Relaxed structures from a DFT study of N2 adsorbed on Al-terminated θ-CuAl2(001)

They can include metastable forms and reference structures, such as a clean host or a free molecule. Learned potentials proposed many of the starting structures, and made any amorphous part.

A slab (Al64Cu24N2), relaxed in rev-vdW-DF2 with the first 48 atoms held:
90
Lattice="12.0884 0 0 0 12.0884 0 0 0 25" pbc="T T F"
Al 3.979 0.957 6
Al 10.023 0.957 6
Al 0.957 2.065 6
Al 7.001 2.065 6
Al 5.088 3.979 6
Al 11.132 3.979 6
Al 2.065 5.088 6
Al 8.11 5.088 6
Al 3.979 7.001 6
Al 10.023 7.001 6
Al 0.957 8.11 6
Al 7.001 8.11 6
Al 5.088 10.023 6
Al 11.132 10.023 6
Al 2.065 11.132 6
Al 8.11 11.132 6
Cu 0 0 7.218
Cu 6.044 0 7.218
Cu 3.022 3.022 7.218
Cu 9.066 3.022 7.218
Cu 0 6.044 7.218
Cu 6.044 6.044 7.218
Cu 3.022 9.066 7.218
Cu 9.066 9.066 7.218
Al 2.065 0.957 8.435
Al 8.11 0.957 8.435
Al 5.088 2.065 8.435
Al 11.132 2.065 8.435
Al 0.957 3.979 8.435
Al 7.001 3.979 8.435
Al 3.979 5.088 8.435
Al 10.023 5.088 8.435
Al 2.065 7.001 8.435
Al 8.11 7.001 8.435
Al 5.088 8.11 8.435
Al 11.132 8.11 8.435
Al 0.957 10.023 8.435
Al 7.001 10.023 8.435
Al 3.979 11.132 8.435
Al 10.023 11.132 8.435
Cu 0 0 9.653
Cu 6.044 0 9.653
Cu 3.022 3.022 9.653
Cu 9.066 3.022 9.653
Cu 0 6.044 9.653
Cu 6.044 6.044 9.653
Cu 3.022 9.066 9.653
Cu 9.066 9.066 9.653
Al 3.981 0.946 10.831
Al 10.006 0.953 10.828
Al 0.936 2.088 10.818
Al 7.001 2.073 10.803
Al 5.09 3.932 10.793
Al 2.063 5.086 10.804
Al 8.142 5.095 10.814
Al 3.946 6.993 10.814
Al 10.025 7.002 10.804
Al 6.999 8.156 10.793
Al 5.087 10.015 10.803
Al 11.153 10.001 10.818
Al 2.083 11.136 10.828
Al 8.107 11.143 10.831
Al 11.121 4.007 10.866
Al 0.968 8.082 10.866
Cu 6.044 6.044 11.955
Cu 0 0 12.123
Cu 6.044 0 12.112
Cu 3.061 3.021 12.146
Cu 9.028 9.068 12.145
Cu 9.061 3.059 12.156
Cu 0 6.044 12.188
Cu 3.027 9.029 12.156
Al 2.123 0.891 13.089
Al 8.101 0.966 13.144
Al 5.189 2.078 13.086
Al 11.171 2.1 13.11
Al 0.951 3.935 13.129
Al 9.847 5.271 13.083
Al 2.241 6.817 13.083
Al 11.138 8.154 13.129
Al 0.917 9.988 13.11
Al 6.899 10.01 13.086
Al 3.987 11.122 13.145
Al 9.966 11.197 13.089
Al 7.044 3.928 13.319
Al 5.044 8.161 13.32
Al 4.047 4.927 13.375
Al 8.042 7.162 13.374
N 5.866 5.342 13.893
N 6.223 6.747 13.893

A slab (Al64Cu24N2), relaxed in rev-vdW-DF2 with the first 48 atoms held:
90
Lattice="12.0884 0 0 0 12.0884 0 0 0 25" pbc="T T F"
Al 3.979 0.957 6
Al 10.023 0.957 6
Al 0.957 2.065 6
Al 7.001 2.065 6
Al 5.088 3.979 6
Al 11.132 3.979 6
Al 2.065 5.088 6
Al 8.11 5.088 6
Al 3.979 7.001 6
Al 10.023 7.001 6
Al 0.957 8.11 6
Al 7.001 8.11 6
Al 5.088 10.023 6
Al 11.132 10.023 6
Al 2.065 11.132 6
Al 8.11 11.132 6
Cu 0 0 7.218
Cu 6.044 0 7.218
Cu 3.022 3.022 7.218
Cu 9.066 3.022 7.218
Cu 0 6.044 7.218
Cu 6.044 6.044 7.218
Cu 3.022 9.066 7.218
Cu 9.066 9.066 7.218
Al 2.065 0.957 8.435
Al 8.11 0.957 8.435
Al 5.088 2.065 8.435
Al 11.132 2.065 8.435
Al 0.957 3.979 8.435
Al 7.001 3.979 8.435
Al 3.979 5.088 8.435
Al 10.023 5.088 8.435
Al 2.065 7.001 8.435
Al 8.11 7.001 8.435
Al 5.088 8.11 8.435
Al 11.132 8.11 8.435
Al 0.957 10.023 8.435
Al 7.001 10.023 8.435
Al 3.979 11.132 8.435
Al 10.023 11.132 8.435
Cu 0 0 9.653
Cu 6.044 0 9.653
Cu 3.022 3.022 9.653
Cu 9.066 3.022 9.653
Cu 0 6.044 9.653
Cu 6.044 6.044 9.653
Cu 3.022 9.066 9.653
Cu 9.066 9.066 9.653
Al 3.967 0.946 10.815
Al 10.011 0.945 10.815
Al 0.945 2.077 10.815
Al 6.989 2.077 10.815
Al 5.099 3.967 10.815
Al 11.143 3.968 10.815
Al 2.077 5.098 10.815
Al 8.121 5.099 10.815
Al 3.968 6.988 10.813
Al 10.012 6.99 10.816
Al 0.944 8.122 10.813
Al 6.99 8.12 10.816
Al 5.101 10.011 10.813
Al 11.143 10.012 10.816
Al 2.076 11.144 10.813
Al 8.121 11.143 10.816
Cu -0.001 0 12.124
Cu 6.045 0 12.124
Cu 3.022 3.022 12.124
Cu 9.066 3.022 12.124
Cu 0 6.044 12.124
Cu 6.045 6.043 12.124
Cu 3.023 9.066 12.123
Cu 9.067 9.066 12.125
Al 2.091 0.931 13.103
Al 8.139 0.927 13.1
Al 5.117 2.094 13.101
Al 11.162 2.095 13.1
Al 6.971 3.949 13.1
Al 0.928 3.95 13.101
Al 3.953 5.114 13.103
Al 9.993 5.118 13.1
Al 2.098 6.968 13.092
Al 8.139 6.972 13.102
Al 5.116 8.137 13.099
Al 11.164 8.142 13.1
Al 0.931 9.996 13.102
Al 6.97 9.992 13.101
Al 3.945 11.166 13.091
Al 9.994 11.161 13.102
N 3.526 8.651 16.532
N 2.751 9.432 16.582

A slab (Al64Cu24N2), relaxed in rev-vdW-DF2 with the first 48 atoms held:
90
Lattice="12.0884 0 0 0 12.0884 0 0 0 25" pbc="T T F"
Al 3.979 0.957 6
Al 10.023 0.957 6
Al 0.957 2.065 6
Al 7.001 2.065 6
Al 5.088 3.979 6
Al 11.132 3.979 6
Al 2.065 5.088 6
Al 8.11 5.088 6
Al 3.979 7.001 6
Al 10.023 7.001 6
Al 0.957 8.11 6
Al 7.001 8.11 6
Al 5.088 10.023 6
Al 11.132 10.023 6
Al 2.065 11.132 6
Al 8.11 11.132 6
Cu 0 0 7.218
Cu 6.044 0 7.218
Cu 3.022 3.022 7.218
Cu 9.066 3.022 7.218
Cu 0 6.044 7.218
Cu 6.044 6.044 7.218
Cu 3.022 9.066 7.218
Cu 9.066 9.066 7.218
Al 2.065 0.957 8.435
Al 8.11 0.957 8.435
Al 5.088 2.065 8.435
Al 11.132 2.065 8.435
Al 0.957 3.979 8.435
Al 7.001 3.979 8.435
Al 3.979 5.088 8.435
Al 10.023 5.088 8.435
Al 2.065 7.001 8.435
Al 8.11 7.001 8.435
Al 5.088 8.11 8.435
Al 11.132 8.11 8.435
Al 0.957 10.023 8.435
Al 7.001 10.023 8.435
Al 3.979 11.132 8.435
Al 10.023 11.132 8.435
Cu 0 0 9.653
Cu 6.044 0 9.653
Cu 3.022 3.022 9.653
Cu 9.066 3.022 9.653
Cu 0 6.044 9.653
Cu 6.044 6.044 9.653
Cu 3.022 9.066 9.653
Cu 9.066 9.066 9.653
Al 3.967 0.949 10.819
Al 10.012 0.949 10.816
Al 0.942 2.08 10.813
Al 6.989 2.089 10.813
Al 5.101 3.979 10.819
Al 11.136 3.974 10.828
Al 2.073 5.098 10.816
Al 8.122 5.102 10.797
Al 3.963 6.991 10.811
Al 10.008 6.989 10.797
Al 0.933 8.121 10.813
Al 6.988 8.122 10.826
Al 5.096 10.014 10.808
Al 11.132 10.009 10.82
Al 2.073 11.144 10.819
Al 8.119 11.146 10.812
Cu 6.039 0.025 12.122
Cu 3.024 3.023 12.123
Cu 9.069 3.033 12.125
Cu 12.077 6.041 12.125
Cu 6.049 6.072 12.136
Cu 2.997 9.071 12.122
Cu 9.038 9.061 12.137
Cu 12.087 12.086 12.123
Al 2.1 0.921 13.096
Al 8.146 0.933 13.091
Al 5.137 2.133 13.091
Al 11.163 2.093 13.105
Al 0.929 3.947 13.105
Al 6.997 3.991 13.111
Al 3.95 5.117 13.101
Al 9.932 5.178 13.066
Al 2.089 6.964 13.091
Al 11.118 8.112 13.112
Al 5.083 8.166 13.081
Al 0.888 9.973 13.09
Al 6.944 10.026 13.082
Al 3.956 11.154 13.108
Al 9.993 11.16 13.102
Al 8.079 7.031 13.186
N 7.701 7.39 15.226
N 7.679 7.393 16.342

A slab (Al64Cu24N2), relaxed in rev-vdW-DF2 with the first 48 atoms held:
90
Lattice="12.0884 0 0 0 12.0884 0 0 0 25" pbc="T T F"
Al 3.979 0.957 6
Al 10.023 0.957 6
Al 0.957 2.065 6
Al 7.001 2.065 6
Al 5.088 3.979 6
Al 11.132 3.979 6
Al 2.065 5.088 6
Al 8.11 5.088 6
Al 3.979 7.001 6
Al 10.023 7.001 6
Al 0.957 8.11 6
Al 7.001 8.11 6
Al 5.088 10.023 6
Al 11.132 10.023 6
Al 2.065 11.132 6
Al 8.11 11.132 6
Cu 0 0 7.218
Cu 6.044 0 7.218
Cu 3.022 3.022 7.218
Cu 9.066 3.022 7.218
Cu 0 6.044 7.218
Cu 6.044 6.044 7.218
Cu 3.022 9.066 7.218
Cu 9.066 9.066 7.218
Al 2.065 0.957 8.435
Al 8.11 0.957 8.435
Al 5.088 2.065 8.435
Al 11.132 2.065 8.435
Al 0.957 3.979 8.435
Al 7.001 3.979 8.435
Al 3.979 5.088 8.435
Al 10.023 5.088 8.435
Al 2.065 7.001 8.435
Al 8.11 7.001 8.435
Al 5.088 8.11 8.435
Al 11.132 8.11 8.435
Al 0.957 10.023 8.435
Al 7.001 10.023 8.435
Al 3.979 11.132 8.435
Al 10.023 11.132 8.435
Cu 0 0 9.653
Cu 6.044 0 9.653
Cu 3.022 3.022 9.653
Cu 9.066 3.022 9.653
Cu 0 6.044 9.653
Cu 6.044 6.044 9.653
Cu 3.022 9.066 9.653
Cu 9.066 9.066 9.653
Al 3.965 0.944 10.813
Al 10.012 0.946 10.816
Al 0.945 2.076 10.816
Al 6.99 2.078 10.813
Al 5.099 3.968 10.815
Al 11.144 3.967 10.815
Al 2.077 5.099 10.815
Al 8.121 5.099 10.815
Al 3.967 6.989 10.815
Al 10.011 6.99 10.815
Al 0.945 8.121 10.815
Al 6.99 8.12 10.815
Al 5.098 10.01 10.813
Al 11.143 10.012 10.816
Al 2.076 11.142 10.816
Al 8.122 11.144 10.813
Cu 0 0 12.125
Cu 6.044 0 12.123
Cu 3.022 3.022 12.124
Cu 9.067 3.022 12.124
Cu 0 6.044 12.124
Cu 6.044 6.045 12.124
Cu 3.021 9.066 12.124
Cu 9.067 9.067 12.124
Al 2.096 0.926 13.101
Al 8.136 0.93 13.101
Al 5.122 2.101 13.09
Al 11.161 2.095 13.102
Al 0.927 3.949 13.1
Al 6.976 3.953 13.103
Al 3.95 5.116 13.101
Al 9.993 5.117 13.1
Al 2.095 6.971 13.1
Al 8.139 6.972 13.101
Al 5.114 8.137 13.102
Al 11.162 8.14 13.1
Al 0.928 9.994 13.102
Al 6.968 9.99 13.092
Al 3.951 11.159 13.1
Al 9.991 11.163 13.101
N 6.359 0.429 16.557
N 5.588 11.731 16.551

A slab (Al64Cu24N2), relaxed in rev-vdW-DF2 with the first 48 atoms held:
90
Lattice="12.0884 0 0 0 12.0884 0 0 0 25" pbc="T T F"
Al 3.979 0.957 6
Al 10.023 0.957 6
Al 0.957 2.065 6
Al 7.001 2.065 6
Al 5.088 3.979 6
Al 11.132 3.979 6
Al 2.065 5.088 6
Al 8.11 5.088 6
Al 3.979 7.001 6
Al 10.023 7.001 6
Al 0.957 8.11 6
Al 7.001 8.11 6
Al 5.088 10.023 6
Al 11.132 10.023 6
Al 2.065 11.132 6
Al 8.11 11.132 6
Cu 0 0 7.218
Cu 6.044 0 7.218
Cu 3.022 3.022 7.218
Cu 9.066 3.022 7.218
Cu 0 6.044 7.218
Cu 6.044 6.044 7.218
Cu 3.022 9.066 7.218
Cu 9.066 9.066 7.218
Al 2.065 0.957 8.435
Al 8.11 0.957 8.435
Al 5.088 2.065 8.435
Al 11.132 2.065 8.435
Al 0.957 3.979 8.435
Al 7.001 3.979 8.435
Al 3.979 5.088 8.435
Al 10.023 5.088 8.435
Al 2.065 7.001 8.435
Al 8.11 7.001 8.435
Al 5.088 8.11 8.435
Al 11.132 8.11 8.435
Al 0.957 10.023 8.435
Al 7.001 10.023 8.435
Al 3.979 11.132 8.435
Al 10.023 11.132 8.435
Cu 0 0 9.653
Cu 6.044 0 9.653
Cu 3.022 3.022 9.653
Cu 9.066 3.022 9.653
Cu 0 6.044 9.653
Cu 6.044 6.044 9.653
Cu 3.022 9.066 9.653
Cu 9.066 9.066 9.653
Al 3.968 0.946 10.816
Al 10.012 0.944 10.813
Al 0.946 2.076 10.816
Al 6.988 2.078 10.813
Al 5.098 3.968 10.816
Al 11.145 3.966 10.813
Al 2.077 5.098 10.816
Al 8.12 5.1 10.813
Al 3.967 6.989 10.815
Al 10.012 6.99 10.815
Al 0.945 8.121 10.815
Al 6.989 8.121 10.815
Al 5.099 10.012 10.815
Al 11.143 10.011 10.815
Al 2.077 11.143 10.815
Al 8.121 11.143 10.815
Cu 0.001 -0.001 12.124
Cu 6.044 0 12.124
Cu 3.022 3.022 12.125
Cu 9.066 3.022 12.122
Cu 0.001 6.044 12.124
Cu 6.043 6.045 12.124
Cu 3.022 9.066 12.124
Cu 9.066 9.067 12.124
Al 2.094 0.928 13.102
Al 8.143 0.924 13.092
Al 5.119 2.096 13.101
Al 11.159 2.092 13.1
Al 0.925 3.947 13.101
Al 6.974 3.952 13.1
Al 3.95 5.117 13.102
Al 9.989 5.122 13.09
Al 2.095 6.971 13.1
Al 8.135 6.975 13.103
Al 5.117 8.14 13.1
Al 11.161 8.138 13.101
Al 0.927 9.993 13.1
Al 6.972 9.994 13.101
Al 3.949 11.162 13.1
Al 9.997 11.159 13.103
N 9.483 2.66 16.549
N 8.704 3.438 16.55

A slab (Al64Cu24N2), relaxed in rev-vdW-DF2 with the first 48 atoms held:
90
Lattice="12.0884 0 0 0 12.0884 0 0 0 25" pbc="T T F"
Al 3.979 0.957 6
Al 10.023 0.957 6
Al 0.957 2.065 6
Al 7.001 2.065 6
Al 5.088 3.979 6
Al 11.132 3.979 6
Al 2.065 5.088 6
Al 8.11 5.088 6
Al 3.979 7.001 6
Al 10.023 7.001 6
Al 0.957 8.11 6
Al 7.001 8.11 6
Al 5.088 10.023 6
Al 11.132 10.023 6
Al 2.065 11.132 6
Al 8.11 11.132 6
Cu 0 0 7.218
Cu 6.044 0 7.218
Cu 3.022 3.022 7.218
Cu 9.066 3.022 7.218
Cu 0 6.044 7.218
Cu 6.044 6.044 7.218
Cu 3.022 9.066 7.218
Cu 9.066 9.066 7.218
Al 2.065 0.957 8.435
Al 8.11 0.957 8.435
Al 5.088 2.065 8.435
Al 11.132 2.065 8.435
Al 0.957 3.979 8.435
Al 7.001 3.979 8.435
Al 3.979 5.088 8.435
Al 10.023 5.088 8.435
Al 2.065 7.001 8.435
Al 8.11 7.001 8.435
Al 5.088 8.11 8.435
Al 11.132 8.11 8.435
Al 0.957 10.023 8.435
Al 7.001 10.023 8.435
Al 3.979 11.132 8.435
Al 10.023 11.132 8.435
Cu 0 0 9.653
Cu 6.044 0 9.653
Cu 3.022 3.022 9.653
Cu 9.066 3.022 9.653
Cu 0 6.044 9.653
Cu 6.044 6.044 9.653
Cu 3.022 9.066 9.653
Cu 9.066 9.066 9.653
Al 3.994 0.93 10.777
Al 10.046 0.981 10.814
Al 7.002 2.101 10.781
Al 5.086 3.942 10.781
Al 2.042 5.064 10.814
Al 8.095 5.114 10.777
Al 3.949 6.974 10.763
Al 9.977 7.018 10.779
Al 0.947 8.121 10.812
Al 6.987 8.121 10.812
Al 5.102 10.011 10.812
Al 11.142 10.011 10.812
Al 2.112 11.114 10.779
Al 8.14 11.159 10.763
Al 0.958 2.064 10.867
Al 11.13 3.98 10.867
Cu 6.099 0.053 12.072
Cu 5.99 5.989 12.074
Cu 0.114 0.013 12.153
Cu 3.002 2.915 12.159
Cu 9.086 3.13 12.159
Cu 11.974 6.031 12.153
Cu 3.091 9.028 12.162
Cu 8.997 9.106 12.162
Al 2.501 0.525 13.081
Al 8.188 1.062 13.1
Al 5.121 2.068 13.136
Al 11.169 2.087 13.144
Al 0.92 3.958 13.144
Al 6.962 3.967 13.133
Al 3.9 4.983 13.1
Al 9.586 5.52 13.081
Al 1.974 6.914 13.101
Al 11.134 8.166 13.099
Al 0.954 9.966 13.099
Al 10.116 11.219 13.101
Al 4.629 7.571 13.404
Al 7.462 10.563 13.405
Al 7.581 7.435 13.457
Al 4.508 10.7 13.458
N 6.083 8.377 14.264
N 6.006 9.759 14.265
